Relaxed surfaces of MgRh3 (Pm-3m)

Miller indices refer to the conventional cell with roughly a = 3.9 Å. A slab's termination, or an adsorbate's site, needn't be the most stable one. Unless it was free, the lattice is the bulk crystal's, which may come from another functional.

A (111) slab (7 Mg and 21 Rh atoms), relaxed in r2SCAN:
28
Lattice="5.4363 0 0 2.7182 4.708 0 0 0 27.6562" pbc="T T F"
Mg 0 0 7.028
Rh 4.086 2.359 7.256
Rh 6.787 2.359 7.256
Rh 5.436 4.698 7.256
Rh 1.342 0.775 9.377
Rh 4.095 0.775 9.377
Mg 5.436 3.139 9.427
Rh 2.718 3.159 9.377
Mg 2.718 1.569 11.594
Rh 5.436 1.562 11.598
Rh 4.071 3.927 11.598
Rh 6.801 3.927 11.598
Mg 0 0 13.828
Rh 2.718 0 13.828
Rh 1.359 2.354 13.828
Rh 4.077 2.354 13.828
Rh 1.353 0.781 16.058
Rh 4.083 0.781 16.058
Rh 2.718 3.145 16.058
Mg 5.436 3.139 16.062
Mg 2.718 1.569 18.229
Rh 5.436 1.549 18.279
Rh 4.06 3.933 18.279
Rh 6.813 3.933 18.279
Rh 2.718 0.01 20.4
Rh 1.368 2.349 20.4
Rh 4.068 2.349 20.4
Mg 0 0 20.628

A (110) slab (12 Mg and 36 Rh atoms), relaxed in r2SCAN:
48
Lattice="5.4363 0 0 0 7.6881 0 0 0 30.6489" pbc="T T F"
Rh 1.34 5.766 7.359
Rh 4.096 5.766 7.359
Mg 0 0.131 8.434
Mg 0 3.713 8.434
Rh 2.718 3.936 8.651
Rh 2.718 7.596 8.651
Rh 1.428 1.922 9.793
Rh 4.008 1.922 9.793
Rh 1.3 5.766 9.934
Rh 4.136 5.766 9.934
Rh 0 0.099 11.211
Rh 0 3.745 11.211
Mg 2.718 3.861 11.29
Mg 2.718 7.671 11.29
Rh 1.396 1.922 12.609
Rh 4.041 1.922 12.609
Rh 1.315 5.766 12.582
Rh 4.122 5.766 12.582
Mg 0 3.846 13.942
Mg 0 7.686 13.942
Rh 2.718 3.967 13.985
Rh 2.718 7.565 13.985
Rh 1.402 1.922 15.238
Rh 4.035 1.922 15.238
Rh 1.317 5.766 15.411
Rh 4.12 5.766 15.411
Mg 2.718 0.002 16.707
Rh 0 0.123 16.664
Rh 0 3.721 16.664
Mg 2.718 3.842 16.707
Rh 1.322 5.766 18.04
Rh 4.114 5.766 18.04
Rh 1.404 1.922 18.067
Rh 4.033 1.922 18.067
Mg 0 0.017 19.359
Mg 0 3.827 19.359
Rh 2.718 3.943 19.438
Rh 2.718 7.589 19.438
Rh 1.418 1.922 20.715
Rh 4.018 1.922 20.715
Rh 1.29 5.766 20.856
Rh 4.146 5.766 20.856
Rh 0 0.092 21.998
Rh 0 3.752 21.998
Mg 2.718 3.975 22.215
Mg 2.718 7.558 22.215
Rh 1.378 1.922 23.29
Rh 4.058 1.922 23.29

A (221) slab (16 Mg and 48 Rh atoms), relaxed in r2SCAN:
64
Lattice="5.4363 0 0 0 16.3089 0 0 0 24.5908" pbc="T T F"
Rh 1.372 1.234 7.322
Rh 4.065 1.234 7.322
Mg 2.718 15.27 7.664
Mg 0 7.335 7.798
Rh 2.718 7.113 7.983
Rh 0 15.382 7.971
Rh 1.321 13.132 8.505
Rh 4.116 13.132 8.505
Rh 1.322 5.03 8.57
Rh 4.114 5.03 8.57
Mg 0 10.769 8.895
Rh 0 2.724 8.962
Mg 2.718 2.745 9.063
Rh 2.718 10.968 9.231
Rh 1.44 8.645 9.669
Rh 3.996 8.645 9.669
Rh 1.398 0.405 9.762
Rh 4.038 0.405 9.762
Rh 2.718 14.447 10.317
Rh 0 6.451 10.397
Mg 0 14.471 10.45
Mg 2.718 6.327 10.466
Rh 1.323 4.083 11.006
Rh 4.113 4.083 11.006
Rh 1.297 12.191 11.03
Rh 4.14 12.191 11.03
Mg 0 1.798 11.612
Rh 2.718 1.887 11.642
Rh 0 9.883 11.562
Mg 2.718 9.976 11.732
Rh 1.384 7.699 12.315
Rh 4.052 7.699 12.315
Rh 1.384 15.858 12.276
Rh 4.052 15.858 12.276
Rh 2.718 5.361 12.949
Mg 2.718 13.581 12.858
Mg 0 5.45 12.979
Rh 0 13.674 13.029
Rh 1.323 3.166 13.585
Rh 4.113 3.166 13.585
Rh 1.297 11.367 13.561
Rh 4.14 11.367 13.561
Mg 2.718 0.921 14.125
Mg 0 9.086 14.141
Rh 0 0.797 14.194
Rh 2.718 9.11 14.274
Rh 1.398 6.843 14.829
Rh 4.038 6.843 14.829
Rh 1.44 14.913 14.921
Rh 3.996 14.913 14.921
Rh 2.718 12.59 15.36
Mg 2.718 4.504 15.527
Rh 0 4.524 15.628
Mg 0 12.788 15.696
Rh 1.322 2.218 16.02
Rh 4.114 2.218 16.02
Rh 1.321 10.426 16.086
Rh 4.116 10.426 16.086
Rh 2.718 0.136 16.608
Rh 0 8.176 16.62
Mg 0 16.222 16.793
Mg 2.718 8.288 16.927
Rh 1.372 6.014 17.269
Rh 4.065 6.014 17.269

A (211) slab (7 Mg and 21 Rh atoms), relaxed in r2SCAN with the first 12 atoms held:
28
Lattice="5.4363 0 0 0 6.6581 0 0 0 24.5406" pbc="T T F"
Rh 1.359 2.219 10.309
Rh 4.077 2.219 10.309
Mg 0 4.439 11.093
Rh 2.718 4.439 11.093
Rh 1.359 0 11.878
Rh 4.077 0 11.878
Rh 0 2.219 12.663
Mg 2.718 2.219 12.663
Rh 1.359 4.439 13.447
Rh 4.077 4.439 13.447
Mg 0 0 14.232
Rh 2.718 0 14.232
Rh 1.362 6.599 7.346
Rh 4.075 6.599 7.346
Mg 0 2.257 7.832
Rh 2.718 2.161 8.079
Rh 1.367 4.433 8.696
Rh 4.07 4.433 8.696
Rh 0 0.057 9.562
Mg 2.718 6.644 9.602
Rh 1.342 2.234 15.017
Rh 4.094 2.234 15.017
Rh 0 4.508 15.797
Mg 2.718 4.401 15.946
Rh 1.314 0.018 16.496
Rh 4.123 0.018 16.496
Rh 2.718 2.007 17.255
Mg 0 2.315 17.377
